Relaxed point defects in SbTaNa6Sr4O12 (F222)

Each is one defect in a periodic cell, named by the atoms that it adds and removes. Nearby atoms may have rearranged, and its site needn't be the most stable one. Unless it was free, the lattice is the bulk crystal's, which may come from another functional.

One interstitial H atom (HNa18O36Sb3Sr12Ta3, charge +1), loosely relaxed in r2SCAN:
73
Lattice="0 10.1474 0 9.7925 5.0737 0 0 5.0737 -9.9611" pbc="T T T"
O 0.028 7.046 -9.952
Na -0.001 10.112 -9.959
O 3.271 12.131 -9.955
Na 3.284 15.22 -9.957
Sb 6.535 15.229 -9.959
O 0.034 13.245 -9.929
O 1.809 10.061 -8.516
O 8.359 10.13 -8.544
O 4.722 10.164 -8.523
O 5.074 15.19 -8.514
O 7.996 15.264 -8.515
O 1.465 5.053 -8.418
Na 4.915 7.614 -8.302
Na 1.712 12.327 -8.288
Sr 4.915 12.686 -8.255
Na 8.164 12.724 -8.298
Sr 1.66 7.63 -8.225
Sr 8.16 17.764 -8.234
H 1.161 14.387 -7.987
Sr 6.524 10.162 -6.69
Sr 9.775 15.217 -6.669
Na 3.277 10.097 -6.621
Sr 3.381 15.233 -6.609
Na 6.546 15.218 -6.625
Na 9.722 10.349 -6.529
O 0.224 12.667 -6.482
O 3.456 7.56 -6.403
O 6.358 7.707 -6.403
O 6.716 12.635 -6.408
O 9.624 12.74 -6.406
O 3.103 12.766 -6.434
O 1.637 4.591 -5.005
O 4.919 5.638 -4.952
Na 1.644 7.589 -4.966
Ta 4.917 7.647 -4.961
Na 8.174 7.668 -4.994
O 4.899 9.666 -4.973
O 1.632 10.703 -4.998
O 8.141 10.68 -4.956
Na 4.905 12.585 -4.981
Ta 1.648 12.716 -5
Ta 8.147 12.698 -4.959
O 8.16 14.706 -4.974
O 0.185 2.619 -3.584
O 3.088 12.648 -3.575
O 6.365 7.59 -3.54
O 3.454 7.708 -3.539
O 9.616 12.635 -3.54
O 6.711 12.76 -3.546
Na -0.001 10.16 -3.365
Sr 0.011 5.088 -3.27
Na 3.272 5.067 -3.316
Sr 6.512 5.091 -3.28
Sr 3.253 10.169 -3.277
Na 6.527 10.15 -3.316
Na 1.641 2.563 -1.677
Sr 1.655 7.605 -1.712
Na 4.905 7.631 -1.655
Sr 8.16 7.653 -1.735
Na 8.158 12.633 -1.664
Sr 4.911 12.68 -1.724
O 8.288 5.12 -1.493
O 4.726 5.02 -1.442
O 1.805 5.096 -1.434
O 1.444 10.122 -1.403
O 8 10.125 -1.437
O 5.067 10.181 -1.433
Sb 9.696 5.076 -0.099
O 3.267 3.027 -0.005
Sb 3.278 5.043 -0.013
Na 6.508 5.076 -0.004
O 6.546 8.14 -0.002
O 6.542 12.165 -0.003

One interstitial H atom (HNa18O36Sb3Sr12Ta3, charge -1), loosely relaxed in r2SCAN:
73
Lattice="0 10.1474 0 9.7925 5.0737 0 0 5.0737 -9.9611" pbc="T T T"
Na 6.535 10.114 -9.954
Sb 3.292 10.152 -9.955
H 8.555 10.34 -8.697
O 1.839 10.13 -8.517
O 4.708 10.199 -8.496
O 5.132 15.192 -8.52
O 1.73 15.28 -8.495
O 8.011 15.256 -8.514
Sr 1.659 7.594 -8.28
Na 4.929 7.639 -8.28
Na 1.669 12.692 -8.326
Sr 4.925 12.693 -8.258
Na 8.168 12.811 -8.31
Sr 8.201 17.757 -8.268
O 7.843 10.028 -8.089
Sr 0.035 10.144 -6.719
Sr 3.308 15.217 -6.697
Na 3.239 10.14 -6.631
Na 9.77 10.149 -6.617
Na 6.553 15.259 -6.633
Sr 6.305 10.23 -6.475
O 3.456 7.537 -6.392
O 6.331 7.663 -6.378
O 0.204 12.626 -6.425
O 3.12 12.741 -6.406
O 6.699 12.685 -6.391
O 9.612 12.726 -6.428
O 1.637 4.568 -4.989
O 4.906 5.542 -4.967
Na 1.64 7.556 -4.996
Ta 4.891 7.561 -4.956
Na 8.161 7.634 -4.996
O 1.645 10.679 -4.995
Ta 1.648 12.698 -4.993
Ta 8.17 12.697 -4.985
Na 4.902 12.954 -4.967
O 8.189 14.709 -5.01
O 4.818 9.551 -4.874
O 8.144 10.682 -4.941
O 0.199 2.617 -3.582
O 3.109 12.641 -3.563
O 9.633 12.628 -3.57
O 6.718 12.756 -3.555
O 6.35 7.541 -3.548
O 3.432 7.598 -3.529
Na 0.014 10.148 -3.389
Sr 0.002 5.082 -3.258
Na 3.285 5.102 -3.323
Sr 6.552 5.077 -3.277
Na 6.537 10.12 -3.286
Sr 3.27 10.165 -3.274
Na 1.695 2.683 -1.692
Sr 1.661 7.568 -1.723
Na 4.925 7.597 -1.658
Sr 8.206 7.589 -1.713
Sr 4.934 12.696 -1.724
Na 8.202 12.712 -1.658
O 8.291 5.141 -1.632
O 1.859 5.108 -1.46
O 1.583 10.098 -1.527
O 7.996 10.137 -1.455
O 5.105 10.196 -1.451
O 4.756 5.042 -1.433
O 0.104 2.434 -0.089
Sb 0.182 10.168 -0.124
O 3.329 3.069 0
Na 0.038 4.898 -0.019
O 3.307 7.092 -0.012
O 0.062 8.02 -0.03
O 6.547 8.146 -0.01
Na 3.377 10.161 -0.014
Sb 6.569 10.163 -0.007
O 6.548 12.175 -0.001

One interstitial H atom (HNa18O36Sb3Sr12Ta3, atomic moments summing to 0.8 μB), loosely relaxed in r2SCAN:
73
Lattice="0 10.1474 0 9.7925 5.0737 0 0 5.0737 -9.9611" pbc="T T T"
Sb 3.281 10.121 -9.958
O 6.551 13.242 -9.95
O 9.736 12.134 -9.881
O 1.826 10.098 -8.519
O 4.726 10.165 -8.513
H 8.52 10.943 -8.511
O 1.603 15.217 -8.515
O 5.114 15.2 -8.527
O 8.007 15.323 -8.513
Sr 1.626 7.587 -8.262
Na 4.906 7.615 -8.296
Na 1.675 12.676 -8.314
Sr 4.907 12.681 -8.265
Na 8.115 13.036 -8.252
O 8.071 10.125 -8.243
Sr 8.17 17.803 -8.247
Sr 0.041 10.169 -6.696
Sr 3.296 15.213 -6.701
Na 0.026 5.02 -6.594
Na 3.257 10.132 -6.634
Sr 6.385 10.197 -6.55
Na 6.541 15.289 -6.629
O 3.46 7.523 -6.406
O 6.359 7.666 -6.4
O 0.194 12.639 -6.413
O 3.11 12.74 -6.408
O 6.706 12.66 -6.412
O 9.612 12.746 -6.44
O 1.651 4.56 -4.978
O 4.918 5.547 -4.979
Na 1.648 7.573 -5.005
Ta 4.905 7.567 -4.97
Na 8.172 7.608 -4.972
O 1.654 10.679 -4.99
O 8.16 10.672 -4.971
Ta 1.656 12.691 -4.982
Ta 8.174 12.687 -4.99
Na 4.909 12.879 -4.98
O 8.185 14.704 -5.005
O 4.867 9.563 -4.927
O 3.103 12.638 -3.555
O 9.64 12.621 -3.584
O 6.721 12.744 -3.566
O 0.203 2.602 -3.545
O 6.363 7.525 -3.542
O 3.459 7.619 -3.549
Na 0.025 10.134 -3.389
Sr 0.001 5.071 -3.272
Na 3.288 5.058 -3.331
Na 6.545 10.14 -3.306
Sr 3.303 10.159 -3.298
Sr 6.558 15.213 -3.277
Sr 1.71 7.545 -1.778
Na 1.65 2.613 -1.66
Na 4.929 7.606 -1.656
Sr 8.196 7.596 -1.679
Sr 4.917 12.69 -1.734
Na 8.189 12.672 -1.692
O 1.831 5.072 -1.451
O 1.589 10.06 -1.547
O 5.104 10.199 -1.452
O 8.332 15.225 -1.545
O 4.744 5.021 -1.437
O 8.011 10.126 -1.444
Sb 0.172 10.044 -0.157
O 0.061 7.913 -0.052
O 3.281 3.031 -0.007
Na 6.535 5.006 -0.008
Na 0.029 5.308 -0.005
O 3.295 7.058 -0.015
Na 3.346 10.184 -0.015
Sb 6.557 10.184 -0.014
O 6.547 12.197 -0.009
